Relaxed structures: P42/mnm MoO2(101) on P-43m Cu3TaS4(110)

3 cells of MoO2(101) on 2 of Cu3TaS4(110), with [10-1] along [001]; the film is strained by +4.6% and −2.9% in the plane and −0.8% along its normal. The learned potential PET-MAD placed the film on the substrate, for up to three pairs of terminations. DFT then relaxed up to 6 Å on each side of the interface, with the rest of the substrate held and the rest of the film rigid, and the same atoms of each slab alone.

The interface (30 Cu, 30 Mo, 60 O, 40 S and 10 Ta atoms), relaxed in r2SCAN+rVV10:
170
Lattice="5.4481 0 0 0 15.4094 0 0 0 44.8" pbc="T T F"
S 4.171 4.212 6.779
S 4.171 11.917 6.779
Cu 2.97 6 7.23
Cu 2.97 13.704 7.23
S 1.366 2.035 8.638
Ta 2.741 3.852 8.595
S 1.366 9.74 8.638
Ta 2.741 11.557 8.595
Cu 0.016 3.923 8.693
Cu 0.016 11.628 8.693
S 1.402 5.798 8.78
S 1.402 13.502 8.78
S 4.036 3.804 10.511
S 4.036 11.508 10.511
Cu 2.653 1.918 10.555
Cu 2.778 5.724 10.631
S 4.054 7.703 10.63
Cu 2.653 9.622 10.555
Cu 2.778 13.429 10.631
S 4.054 15.408 10.63
Cu 0 0 12.509
Ta 2.724 0 12.509
S 1.391 1.885 12.509
S 1.391 5.819 12.509
Cu 0 7.705 12.509
Ta 2.724 7.705 12.509
S 1.391 9.59 12.509
S 1.391 13.524 12.509
S 4.057 0 14.395
Cu 2.724 1.926 14.435
Cu 2.724 5.779 14.435
S 4.057 7.705 14.395
Cu 2.724 9.631 14.435
Cu 2.724 13.483 14.435
S 4.057 3.852 14.476
S 4.057 11.557 14.476
S 1.391 1.967 16.362
Cu 0 3.852 16.362
Ta 2.724 3.852 16.362
S 1.391 5.738 16.362
S 1.391 9.672 16.362
Cu 0 11.557 16.362
Ta 2.724 11.557 16.362
S 1.391 13.443 16.362
S 4.057 3.852 18.247
S 4.057 11.557 18.247
S 4.057 0 18.329
Cu 2.724 1.926 18.288
Cu 2.724 5.779 18.288
S 4.057 7.705 18.329
Cu 2.724 9.631 18.288
Cu 2.724 13.483 18.288
Cu 0 0 20.214
Ta 2.724 0 20.214
S 1.391 1.885 20.214
S 1.391 5.819 20.214
Cu 0 7.705 20.214
Ta 2.724 7.705 20.214
S 1.391 9.59 20.214
S 1.391 13.524 20.214
Cu 2.784 13.432 22.023
Cu 2.747 1.895 22.075
S 4.086 3.797 22.148
S 4.016 7.711 22.127
S 4.09 15.39 22.072
Cu 2.751 5.719 22.156
Cu 2.63 9.65 22.347
S 4.016 11.528 22.281
S 1.322 13.652 23.773
S 1.425 1.836 23.96
Cu 0.063 3.684 23.963
Cu 0.051 11.773 24.029
Ta 2.777 3.654 24.057
S 1.462 5.585 24.093
Ta 2.764 11.894 24.198
S 1.473 9.986 24.431
S 4.212 13.019 25.68
Cu 2.261 14.228 25.754
S 4.201 3.61 25.895
Cu 2.695 5.378 25.972
O 5.31 0.68 27.479
O 2.619 1.06 27.464
O 5.335 5.89 27.631
O 2.571 6.232 27.631
O 5.233 10.962 27.624
O 2.511 11.263 27.598
Mo 3.938 2.099 27.926
Mo 3.943 12.344 27.997
Mo 1.157 14.993 27.996
Mo 1.191 4.745 28.097
Mo 4.007 7.271 28.141
Mo 1.238 9.957 28.072
O 0.321 3.124 28.615
O 0.36 8.312 28.605
O 3.096 8.876 28.626
O 0.357 13.423 28.564
O 3.031 3.732 28.679
O 3.085 13.983 28.681
O 1.473 0.592 29.713
O 4.139 1.19 29.75
O 1.401 5.704 29.812
O 4.118 6.298 29.823
O 1.353 10.818 29.821
O 4.076 11.468 29.849
Mo 0.361 2.123 30.495
Mo 3.084 4.706 30.505
Mo 0.37 7.275 30.507
Mo 3.093 9.883 30.51
Mo 0.343 12.412 30.523
Mo 3.106 15.01 30.476
O 1.94 3.214 31.03
O 4.679 3.624 31.03
O 1.966 8.352 31.021
O 4.689 8.803 31.014
O 1.946 13.505 31.024
O 4.683 13.931 31.013
O 2.671 0.66 32.114
O 5.396 1.059 32.11
O 2.66 5.781 32.132
O 5.381 6.22 32.126
O 2.652 10.916 32.142
O 5.373 11.359 32.137
Mo 1.532 2.148 32.668
Mo 4.256 4.716 32.669
Mo 1.532 7.284 32.668
Mo 4.256 9.853 32.669
Mo 1.532 12.421 32.668
Mo 4.256 14.989 32.669
O 3.199 3.136 33.375
O 0.478 3.726 33.378
O 3.199 8.273 33.375
O 0.478 8.863 33.378
O 3.199 13.409 33.375
O 0.478 13.999 33.378
O 4.239 0.57 34.445
O 1.515 1.153 34.443
O 4.239 5.706 34.445
O 1.515 6.29 34.443
O 4.239 10.843 34.445
O 1.515 11.426 34.443
Mo 3.204 2.081 35.16
Mo 0.481 4.776 35.161
Mo 3.204 7.218 35.16
Mo 0.481 9.912 35.161
Mo 3.204 12.354 35.16
Mo 0.481 15.049 35.161
O 4.799 3.219 35.689
O 2.075 3.639 35.683
O 4.799 8.356 35.689
O 2.075 8.776 35.683
O 4.799 13.492 35.689
O 2.075 13.912 35.683
O 0.131 0.673 36.903
O 2.853 1.046 36.896
O 0.131 5.809 36.903
O 2.853 6.183 36.896
O 0.131 10.946 36.903
O 2.853 11.319 36.896
Mo 4.402 2.299 37.3
Mo 1.676 4.555 37.298
Mo 4.402 7.435 37.3
Mo 1.676 9.692 37.298
Mo 4.402 12.572 37.3
Mo 1.676 14.828 37.298
O 0.514 3.289 38.002
O 3.236 3.567 38.002
O 0.514 8.425 38.002
O 3.236 8.704 38.002
O 0.514 13.562 38.002
O 3.236 13.84 38.002

The strained slab of P42/mnm MoO2(101) alone (30 Mo and 60 O atoms), relaxed in r2SCAN+rVV10:
90
Lattice="5.4481 0 0 0 15.4094 0 0 0 24" pbc="T T F"
O 5.382 0.817 6.8
O 2.657 0.991 6.8
O 5.382 5.954 6.8
O 2.657 6.127 6.799
O 5.382 11.09 6.8
O 2.657 11.264 6.799
Mo 4.03 2.094 7.321
Mo 1.306 4.85 7.321
Mo 4.03 7.23 7.321
Mo 1.306 9.986 7.321
Mo 4.03 12.367 7.321
Mo 1.306 15.123 7.321
O 0.419 3.24 7.854
O 3.144 3.704 7.854
O 0.419 8.376 7.853
O 3.143 8.841 7.854
O 0.419 13.512 7.853
O 3.143 13.978 7.854
O 1.409 0.621 9.033
O 4.132 1.186 9.034
O 1.409 5.758 9.033
O 4.133 6.322 9.033
O 1.409 10.894 9.033
O 4.133 11.458 9.033
Mo 0.368 2.193 9.746
Mo 3.092 4.75 9.746
Mo 0.368 7.329 9.746
Mo 3.092 9.886 9.746
Mo 0.368 12.466 9.746
Mo 3.092 15.023 9.746
O 1.967 3.258 10.265
O 4.691 3.685 10.265
O 1.967 8.395 10.265
O 4.691 8.822 10.265
O 1.967 13.531 10.265
O 4.691 13.958 10.265
O 2.67 0.69 11.361
O 5.393 1.116 11.361
O 2.67 5.826 11.361
O 5.393 6.253 11.361
O 2.67 10.963 11.361
O 5.393 11.389 11.361
Mo 1.54 2.187 11.911
Mo 4.264 4.756 11.912
Mo 1.54 7.324 11.911
Mo 4.264 9.893 11.912
Mo 1.54 12.46 11.911
Mo 4.264 15.029 11.912
O 3.207 3.176 12.618
O 0.486 3.766 12.621
O 3.207 8.312 12.618
O 0.486 8.902 12.621
O 3.207 13.449 12.618
O 0.486 14.039 12.621
O 4.247 0.609 13.688
O 1.523 1.192 13.686
O 4.247 5.746 13.688
O 1.523 6.329 13.686
O 4.247 10.882 13.688
O 1.523 11.466 13.686
Mo 3.212 2.121 14.403
Mo 0.489 4.815 14.404
Mo 3.212 7.257 14.403
Mo 0.489 9.951 14.404
Mo 3.212 12.393 14.403
Mo 0.489 15.088 14.404
O 4.807 3.259 14.932
O 2.083 3.679 14.926
O 4.807 8.395 14.932
O 2.083 8.815 14.926
O 4.807 13.532 14.932
O 2.083 13.952 14.926
O 0.139 0.713 16.146
O 2.861 1.086 16.139
O 0.139 5.849 16.146
O 2.861 6.222 16.139
O 0.139 10.985 16.146
O 2.861 11.359 16.139
Mo 4.41 2.338 16.543
Mo 1.684 4.595 16.541
Mo 4.41 7.475 16.543
Mo 1.684 9.731 16.541
Mo 4.41 12.611 16.543
Mo 1.684 14.868 16.541
O 0.522 3.328 17.246
O 3.244 3.607 17.246
O 0.522 8.465 17.246
O 3.244 8.743 17.246
O 0.522 13.601 17.246
O 3.244 13.88 17.246
